Relaxed structures from a DFT study of randomly placed Pd vacancies in Pd2Al3 (P-3m1); 6.0 per 100 lattice sites, or 15% of the Pd sites

They can include metastable forms, forms that only their symmetry keeps from distorting, and reference structures, such as a clean host or a free molecule. Many lattices were held, and may come from another functional. Learned potentials proposed many of the starting structures, and made any amorphous part.

A periodic cell (120 Al and 68 Pd atoms), relaxed in PBEsol with the lattice free:
188
Lattice="-6.2644 10.8264 5.1281 12.5225 7.2233 -0.0202 -2.0586 3.6049 -15.3393" pbc="T T T"
Al 10.46 10.821 -15.332
Pd 8.324 9.632 -14.567
Pd 2.143 6.036 -14.52
Al 6.272 8.424 -13.56
Al 4.198 12.058 -13.566
Al 0.035 4.806 -13.51
Al 8.372 12.038 -13.536
Al -2.098 8.396 -13.429
Al 2.152 8.389 -13.43
Al 4.128 9.604 -12.119
Al 8.338 9.646 -12.054
Al 2.06 13.208 -12.054
Al 6.276 13.236 -12.058
Al 2.16 5.936 -12.009
Al -4.148 9.607 -11.973
Al -0.03 9.562 -11.984
Al -2.061 6.038 -11.939
Pd 6.191 8.414 -11.063
Pd 4.162 11.981 -11.065
Pd 0.033 4.914 -10.987
Pd 0.008 11.944 -11.02
Pd -4.11 11.979 -10.994
Pd 8.373 12.098 -11.029
Pd -2.064 15.641 -11.03
Pd 2.098 15.626 -11.041
Pd 6.34 15.629 -11.03
Pd 4.211 19.238 -11.03
Al -2.07 3.729 -10.233
Al 0.441 7.225 -10.231
Al 3.929 7.218 -10.222
Al -3.962 7.339 -10.192
Al -2.156 10.623 -10.191
Al 2.089 10.717 -10.217
Al -6.151 10.767 -10.2
Al 6.272 10.838 -10.234
Al -4.128 14.422 -10.192
Al 0.015 14.393 -10.231
Al 4.205 14.41 -10.25
Al 2.117 18.036 -10.237
Pd 8.375 9.662 -9.46
Pd -0.017 9.524 -9.444
Pd 4.186 9.602 -9.438
Pd -6.22 13.186 -9.405
Pd -2.052 13.158 -9.418
Pd 2.116 13.203 -9.431
Pd 6.329 13.263 -9.448
Pd 0.006 16.847 -9.435
Pd 4.225 16.835 -9.448
Al -0.071 4.898 -8.457
Al -2.088 8.337 -8.514
Al 6.266 8.426 -8.429
Al 2.14 8.491 -8.417
Al -4.144 12.011 -8.39
Al 0.047 11.979 -8.4
Al 4.207 12.023 -8.418
Al 8.402 12.055 -8.447
Al -2.039 15.591 -8.412
Al 2.116 15.621 -8.421
Al 6.316 15.65 -8.445
Al 4.177 19.265 -8.418
Al -2.085 6.028 -6.968
Al 2.12 6.038 -7.031
Al -4.123 9.636 -6.978
Al 8.332 9.61 -6.951
Al 0.028 2.427 -6.927
Al 6.268 6.019 -6.89
Al 0.014 9.591 -6.915
Al 4.187 9.627 -6.853
Al -2.049 13.236 -6.899
Al 2.097 13.225 -6.866
Al 6.269 13.241 -6.95
Al -6.235 13.272 -6.898
Al 0.012 16.839 -6.925
Al 4.182 16.87 -6.941
Pd 0.067 4.855 -5.949
Pd -2.063 8.43 -5.931
Pd 2.137 8.385 -5.907
Pd 6.226 8.387 -5.894
Pd 10.438 8.431 -5.938
Pd 0.024 12.012 -5.885
Pd 4.178 12.039 -5.894
Pd 8.36 12.035 -5.946
Pd -4.135 12.055 -5.876
Pd 2.093 15.646 -5.903
Pd -2.048 15.652 -5.889
Pd 6.29 15.673 -5.948
Pd 4.189 19.288 -5.917
Al 4.266 7.068 -5.188
Al 8.291 7.167 -5.163
Al 2.178 10.824 -5.158
Al 6.216 10.79 -5.155
Al 4.136 14.428 -5.158
Al -2.073 3.611 -5.115
Al 2.168 3.684 -5.102
Al 0.032 7.244 -5.075
Al -6.245 10.863 -5.076
Al 0.104 14.392 -5.11
Al 8.355 14.44 -5.099
Al -4.14 14.535 -5.064
Al 2.06 18.077 -5.123
Al -2.049 10.84 -5.043
Pd 0.021 2.429 -4.32
Pd -2.063 6.014 -4.319
Pd 2.156 6.054 -4.297
Pd -4.152 9.629 -4.305
Pd 8.32 9.597 -4.344
Pd 0.095 9.654 -4.251
Pd 6.244 13.23 -4.339
Pd -6.249 13.308 -4.298
Pd -0.048 16.85 -4.295
Pd 4.181 16.845 -4.337
Pd -2.039 13.299 -4.24
Al 6.216 8.376 -3.358
Al 4.138 12.015 -3.368
Al 0.027 4.826 -3.3
Al 4.195 4.838 -3.347
Al -2.047 8.431 -3.294
Al 2.188 8.448 -3.276
Al 10.433 8.432 -3.326
Al 8.35 12.027 -3.33
Al -4.153 12.062 -3.282
Al 0.081 12.06 -3.274
Al 6.277 15.646 -3.318
Al 2.079 15.678 -3.328
Al 4.194 19.271 -3.311
Al -2.106 15.697 -3.206
Al 4.099 9.585 -1.858
Al 1.993 13.212 -1.86
Al -0.003 2.41 -1.805
Al -2.076 6.023 -1.806
Al 2.086 6.007 -1.785
Al 6.227 5.979 -1.792
Al -4.14 9.644 -1.802
Al 8.32 9.615 -1.846
Al 0.03 9.661 -1.76
Al -1.989 13.196 -1.752
Al 6.236 13.222 -1.845
Al 4.168 16.851 -1.835
Pd 6.195 8.385 -0.859
Pd 4.084 11.99 -0.877
Pd 0.015 4.83 -0.774
Pd 4.155 4.834 -0.792
Pd -2.038 8.432 -0.786
Pd 10.424 8.42 -0.82
Pd 8.342 12.034 -0.823
Pd -4.129 12.076 -0.781
Pd 2.035 15.61 -0.828
Pd 6.262 15.648 -0.814
Al 6.225 10.826 -0.068
Al 4.154 14.421 -0.058
Al 2.087 3.588 -0.007
Al 6.248 3.702 0.006
Al -4.157 7.226 0.001
Al 8.235 7.173 -0.016
Al -6.25 10.842 -0.007
Al 2.015 10.803 0.026
Al 10.433 10.831 -0.033
Al -2.018 10.876 0.026
Al -0.09 14.597 0.047
Al 0.078 7.229 0.064
Al 4.183 7.185 0.083
Pd -0.002 2.412 0.843
Pd -2.083 6.009 0.826
Pd -4.162 9.641 0.807
Pd 0.007 9.619 0.789
Pd 4.158 9.602 0.769
Pd 8.319 9.603 0.758
Pd 6.234 13.229 0.758
Pd -2.042 13.281 0.78
Pd 2.046 13.257 0.756
Pd 4.145 16.839 0.777
Pd 2.113 5.979 0.867
Al 2.086 8.411 1.749
Al 0.003 12.036 1.74
Al -2.084 8.416 1.833
Al 4.159 12.019 1.775
Al 8.337 12.028 1.795
Al -4.156 12.053 1.831
Al 6.256 15.643 1.8
Al 2.062 15.654 1.787
Al -4.162 9.61 3.317
Al 0.027 9.617 3.3
Al -2.081 13.245 3.306
Al 2.065 13.209 3.264
Al 6.265 13.219 3.279
Al 4.175 16.842 3.288
Pd -4.169 12.013 4.343
Pd 2.063 15.629 4.29

A periodic cell (120 Al and 68 Pd atoms), relaxed in PBEsol with the lattice free:
188
Lattice="4.1644 -7.21 10.2242 -12.535 -7.2241 0.0071 6.2608 -10.8143 -10.2296" pbc="T T T"
Pd 4.175 -12.027 -9.415
Al -4.157 -16.818 -8.47
Al -2.084 -13.262 -8.471
Al 2.096 -13.233 -8.39
Al 4.195 -9.636 -8.404
Al -4.199 -19.239 -6.922
Al -6.289 -15.639 -6.943
Al -2.124 -15.61 -6.903
Al -0.022 -12.027 -6.86
Al 2.067 -15.593 -6.832
Al 4.155 -12.031 -6.844
Pd -4.202 -16.836 -5.924
Pd -0.043 -16.806 -5.906
Pd -6.253 -13.254 -5.931
Pd -2.079 -13.209 -5.923
Pd 2.035 -13.181 -5.879
Pd 6.252 -13.22 -5.895
Pd 4.123 -9.638 -5.894
Al -4.181 -21.637 -5.078
Al -2.114 -17.924 -5.075
Al 2.066 -17.903 -5.116
Al -4.096 -14.479 -5.113
Al -0.031 -14.418 -5.073
Al 4.08 -14.363 -5.117
Al -6.233 -10.85 -5.112
Al 6.16 -10.859 -5.119
Al -1.872 -10.835 -5.1
Al 1.937 -10.843 -5.112
Al 0.001 -7.335 -5.12
Al 4.177 -7.219 -5.091
Pd -4.202 -19.203 -4.295
Pd -0.001 -19.184 -4.26
Pd -6.254 -15.647 -4.318
Pd 6.207 -15.589 -4.313
Pd -4.119 -12.055 -4.315
Pd -8.354 -12.036 -4.312
Pd -2.076 -8.457 -4.312
Pd 2.075 -8.478 -4.298
Al -0.02 -16.727 -3.353
Al -2.026 -13.297 -3.36
Al 2.023 -13.309 -3.386
Al -4.176 -16.812 -3.317
Al 4.141 -16.798 -3.32
Al -6.252 -13.229 -3.303
Al 6.231 -13.2 -3.32
Al -8.346 -9.628 -3.287
Al -4.169 -9.647 -3.298
Al 0.002 -9.623 -3.345
Al 4.182 -9.619 -3.313
Al 2.092 -6.049 -3.287
Al -2.114 -20.402 -3.232
Al -2.094 -6.048 -3.213
Al -2.101 -15.652 -1.875
Al 2.074 -15.661 -1.87
Al -0.021 -11.979 -1.913
Al 4.163 -12.039 -1.925
Al -2.063 -22.797 -1.756
Al -4.172 -19.267 -1.793
Al -0.021 -19.314 -1.77
Al 4.173 -19.266 -1.8
Al 6.265 -15.65 -1.804
Al -6.265 -15.63 -1.812
Al -8.379 -12.015 -1.802
Al -4.181 -12.024 -1.82
Al -6.274 -8.402 -1.801
Al -2.106 -8.401 -1.755
Al -0.01 -4.802 -1.802
Al 2.07 -8.402 -1.729
Pd 2.067 -13.206 -0.895
Pd -4.162 -16.853 -0.81
Pd -0.009 -16.878 -0.839
Pd 4.144 -16.863 -0.81
Pd 8.381 -16.805 -0.791
Pd -6.282 -13.221 -0.792
Pd -2.076 -13.221 -0.846
Pd 6.266 -13.239 -0.814
Pd -8.371 -9.582 -0.78
Pd -4.171 -9.57 -0.782
Pd -0.032 -9.561 -0.791
Pd 4.173 -9.63 -0.82
Pd -6.304 -5.989 -0.779
Pd 2.039 -6.009 -0.777
Pd -0.024 -2.409 -0.79
Al 0.136 -21.751 -0.016
Al -4.119 -21.615 0.04
Al 3.968 -21.647 0.044
Al -2.085 -18.15 0.005
Al 2.082 -18.146 -0.037
Al 6.261 -18.044 -0.018
Al -4.177 -14.425 -0.009
Al 0.007 -14.435 0.001
Al 4.155 -14.432 -0.029
Al -6.28 -10.798 -0.008
Al 6.257 -10.816 -0.01
Al -2.098 -10.735 -0.008
Al 2.07 -10.73 -0.045
Al 4.08 -7.254 -0.024
Al -12.465 -7.199 0.014
Al -4.018 -7.188 -0.011
Al -0.139 -7.229 -0.014
Al -8.44 -7.041 0.019
Al -2.111 -3.702 0.013
Al 2.076 -3.593 0.042
Pd -2.031 -22.84 0.767
Pd 0.021 -19.312 0.754
Pd 4.156 -19.269 0.804
Pd -4.197 -19.239 0.791
Pd -2.082 -15.652 0.775
Pd 2.089 -15.661 0.79
Pd -6.302 -15.619 0.798
Pd 6.244 -15.641 0.814
Pd -8.367 -12.05 0.814
Pd -4.152 -11.996 0.794
Pd -0.002 -11.984 0.762
Pd 4.132 -12.016 0.763
Pd -10.417 -8.384 0.795
Pd -6.271 -8.363 0.799
Pd -0.036 -4.866 0.794
Pd -4.221 -4.827 0.811
Al -2.085 -20.452 1.718
Al -0.004 -16.862 1.795
Al -4.19 -16.827 1.813
Al -6.261 -13.207 1.825
Al -2.079 -13.225 1.794
Al 2.061 -13.22 1.775
Al 6.235 -13.209 1.803
Al -8.338 -9.618 1.829
Al -4.186 -9.584 1.8
Al 0 -9.58 1.756
Al 4.15 -9.614 1.785
Al -6.275 -5.99 1.826
Al -2.138 -5.997 1.758
Al 2.086 -6.022 1.8
Al -0.011 -2.405 1.824
Al 4.169 -16.86 1.883
Al -2.108 -8.385 3.217
Al 2.09 -8.411 3.223
Al -4.186 -19.271 3.296
Al -0.024 -19.267 3.274
Al -6.275 -15.631 3.309
Al -2.073 -15.647 3.289
Al 2.079 -15.636 3.298
Al 6.241 -15.63 3.312
Al -8.359 -12.007 3.329
Al -4.185 -12.009 3.313
Al 0.004 -12.033 3.288
Al 4.155 -12.031 3.289
Al -6.281 -8.416 3.313
Al -0.026 -4.803 3.297
Pd 0.04 -16.873 4.313
Pd -4.179 -16.846 4.32
Pd 2.096 -13.257 4.312
Pd 6.224 -13.252 4.321
Pd -6.278 -13.214 4.34
Pd -2.098 -13.219 4.318
Pd -4.184 -9.579 4.313
Pd -0.024 -9.594 4.258
Pd 4.16 -9.612 4.298
Pd -2.1 -5.996 4.31
Pd 2.08 -6.005 4.311
Pd -8.362 -9.588 4.353
Al -8.366 -14.423 5.145
Al -4.186 -14.426 5.115
Al -0.004 -14.445 5.108
Al -6.268 -10.788 5.111
Al -2.098 -10.809 5.133
Al 2.069 -10.826 5.093
Al 6.241 -10.829 5.121
Al -0.02 -7.2 5.159
Pd -6.278 -15.632 5.931
Pd -2.091 -15.638 5.913
Pd 4.141 -12.054 5.924
Pd 0.005 -12.026 5.929
Pd -2.128 -8.393 5.914
Pd 2.072 -8.417 5.905
Pd -8.34 -12.017 5.979
Pd -4.198 -12.009 5.961
Al -2.121 -13.22 6.94
Al -0.017 -9.6 6.916
Al 4.153 -9.622 6.919
Al 2.069 -5.993 6.933
Al -6.25 -13.23 7.029
Al -4.175 -9.606 6.992
Al -6.298 -15.638 8.434
Al -0.047 -12.024 8.437
Al 2.059 -8.412 8.422
Al -4.22 -11.969 8.523
Pd -0.028 -9.661 9.439

A periodic cell (120 Al and 68 Pd atoms), relaxed in PBEsol with the lattice free:
188
Lattice="4.1785 -7.2081 10.2412 10.4103 -3.6162 -10.235 10.4173 10.8169 5.136" pbc="T T T"
Al 10.419 -3.614 -10.197
Al 12.542 -2.405 -8.43
Al 10.425 -1.2 -6.919
Pd 14.543 1.328 -5.979
Pd 8.346 -2.355 -5.908
Pd 12.517 -2.36 -5.92
Al 12.455 0.091 -5.164
Al 10.426 -3.598 -5.113
Al 18.657 3.624 -5.116
Pd 12.517 -4.795 -4.316
Pd 6.289 -1.177 -4.312
Pd 10.425 -1.162 -4.335
Pd 14.621 -1.159 -4.342
Pd 16.613 2.405 -4.338
Pd 12.49 2.47 -4.339
Pd 18.7 5.989 -4.316
Al 10.464 1.191 -3.351
Al 10.422 -6.028 -3.298
Al 14.629 -5.988 -3.295
Al 8.338 -2.384 -3.292
Al 12.522 -2.377 -3.299
Al 16.681 -2.401 -3.307
Al 14.548 1.227 -3.319
Al 18.7 1.188 -3.32
Al 16.656 4.777 -3.347
Al 20.826 4.784 -3.289
Al 8.378 2.445 -1.898
Al 14.564 5.957 -1.875
Al 8.327 -4.818 -1.811
Al 12.508 -4.816 -1.804
Al 10.444 -1.191 -1.802
Al 14.595 -1.189 -1.81
Al 12.491 2.4 -1.804
Al 16.651 2.395 -1.812
Al 18.75 6.017 -1.798
Al 6.251 -1.194 -1.735
Pd 10.418 -6.022 -0.786
Pd 14.595 -6.025 -0.779
Pd 4.144 -2.421 -0.8
Pd 8.352 -2.4 -0.788
Pd 12.525 -2.41 -0.777
Pd 16.7 -2.403 -0.799
Pd 18.749 1.145 -0.804
Pd 10.397 1.225 -0.806
Pd 14.58 1.188 -0.774
Pd 6.283 1.285 -0.826
Pd 12.461 4.791 -0.796
Pd 16.649 4.805 -0.804
Pd 20.839 4.796 -0.779
Al 12.493 -7.24 0.018
Al 14.686 -3.658 -0.017
Al 10.444 -3.615 0.048
Al 6.255 -3.516 -0.013
Al 4.263 -0.018 -0.033
Al 8.24 -0.033 -0.004
Al 12.482 0.003 0.021
Al 10.318 3.637 -0.019
Al 14.56 3.601 0.026
Al 18.743 3.585 -0.005
Al 12.48 7.195 0.026
Al 16.673 7.218 0.035
Al 20.821 -0.051 0.056
Al 16.685 -0.032 0.081
Pd 14.617 -8.384 0.834
Pd 8.309 -4.804 0.798
Pd 12.556 -4.824 0.838
Pd 2.116 -1.214 0.794
Pd 10.374 -1.174 0.831
Pd 14.599 -1.246 0.841
Pd 4.201 2.434 0.789
Pd 8.325 2.378 0.816
Pd 16.664 2.388 0.815
Pd 20.827 2.375 0.818
Pd 10.37 5.991 0.829
Pd 14.566 6.003 0.828
Pd 18.754 6.003 0.817
Pd 18.756 -1.304 0.879
Pd 12.46 2.415 0.862
Al 12.512 -9.617 1.822
Al 10.423 -6.023 1.819
Al 18.794 -5.965 1.784
Al 4.192 -2.391 1.799
Al 8.325 -2.405 1.814
Al 12.488 -2.416 1.835
Al 18.743 1.136 1.841
Al 6.247 1.235 1.799
Al 14.56 1.194 1.845
Al 22.92 1.173 1.833
Al 8.306 4.774 1.763
Al 16.669 4.795 1.831
Al 14.621 8.438 1.829
Al 14.636 -5.98 1.896
Al 16.67 -2.451 1.883
Al 20.832 -2.485 1.885
Al 10.379 1.208 1.898
Al 12.488 4.815 1.888
Al 6.271 -1.175 3.237
Al 10.431 -8.418 3.308
Al 8.365 -4.797 3.309
Al 16.587 -4.725 3.298
Al 2.087 -1.183 3.3
Al 10.459 -1.188 3.342
Al 14.6 -1.196 3.346
Al 16.657 2.364 3.331
Al 20.816 2.361 3.329
Al 4.187 2.473 3.298
Al 10.437 5.979 3.334
Al 14.57 5.992 3.335
Al 6.287 6.07 3.26
Al 12.486 9.612 3.322
Al 12.515 -4.801 3.378
Al 18.734 -1.284 3.426
Al 8.362 2.419 3.376
Al 12.446 2.425 3.369
Pd 6.262 -6.005 4.322
Pd 10.472 -6.009 4.337
Pd 4.197 -2.389 4.304
Pd 8.357 -2.341 4.309
Pd 6.311 1.213 4.314
Pd 22.904 1.167 4.348
Pd 8.362 4.807 4.315
Pd 16.636 4.789 4.338
Pd 10.407 8.388 4.342
Pd 12.558 -2.417 4.351
Pd 18.735 1.106 4.359
Pd 14.546 1.204 4.352
Al 6.284 3.622 5.033
Al 8.357 -7.222 5.088
Al 12.637 -6.999 5.147
Al 2.101 -3.601 5.112
Al 6.283 -3.574 5.123
Al 10.499 -3.627 5.101
Al 18.752 -3.363 5.141
Al 16.704 -0.169 5.136
Al 20.735 -0.189 5.149
Al 4.191 0.026 5.11
Al 12.436 0.015 5.126
Al 8.47 0.179 5.136
Al 18.732 3.573 5.126
Al 12.484 7.097 5.148
Al 14.5 -3.769 5.184
Al 10.341 3.48 5.162
Al 14.506 3.635 5.17
Pd 4.184 -4.8 5.917
Pd 8.379 -4.788 5.913
Pd 14.589 -1.257 5.934
Pd 6.299 -1.144 5.921
Pd 16.646 2.343 5.931
Pd 20.814 2.334 5.936
Pd 12.435 2.397 5.916
Pd 10.389 5.964 5.915
Pd 14.612 6.025 5.932
Pd 10.424 -1.224 5.95
Al 6.276 -6.002 6.94
Al 10.428 -6.025 6.929
Al 8.326 -2.374 6.945
Al 16.674 -2.402 6.879
Al 10.415 1.168 6.907
Al 14.553 1.179 6.95
Al 18.726 1.164 6.937
Al 12.495 4.802 6.863
Al 12.487 -2.429 7.024
Al 16.678 4.777 6.951
Al 4.166 -4.816 8.432
Al 8.345 -4.789 8.422
Al 14.579 -1.221 8.446
Al 8.385 2.371 8.381
Al 12.489 2.4 8.437
Al 16.637 2.382 8.438
Al 10.426 5.989 8.419
Al 14.575 5.987 8.433
Al 6.282 -1.199 8.503
Al 10.432 -1.197 8.508
Pd 18.754 1.165 9.434
Pd 12.494 4.792 9.447
Pd 6.272 -5.996 9.452
Pd 8.393 -2.401 9.47
Pd 10.428 1.166 9.46
Pd 14.544 1.154 9.465
Al 6.28 -3.523 10.213
Al 10.576 -3.411 10.247
Al 12.388 -0.207 10.241
Al 8.332 -0.078 10.269
Al 14.574 3.582 10.266
Pd 12.483 2.332 11.075
Pd 16.686 2.398 11.051
Al 14.587 1.197 12.073
Al 12.516 2.4 13.572
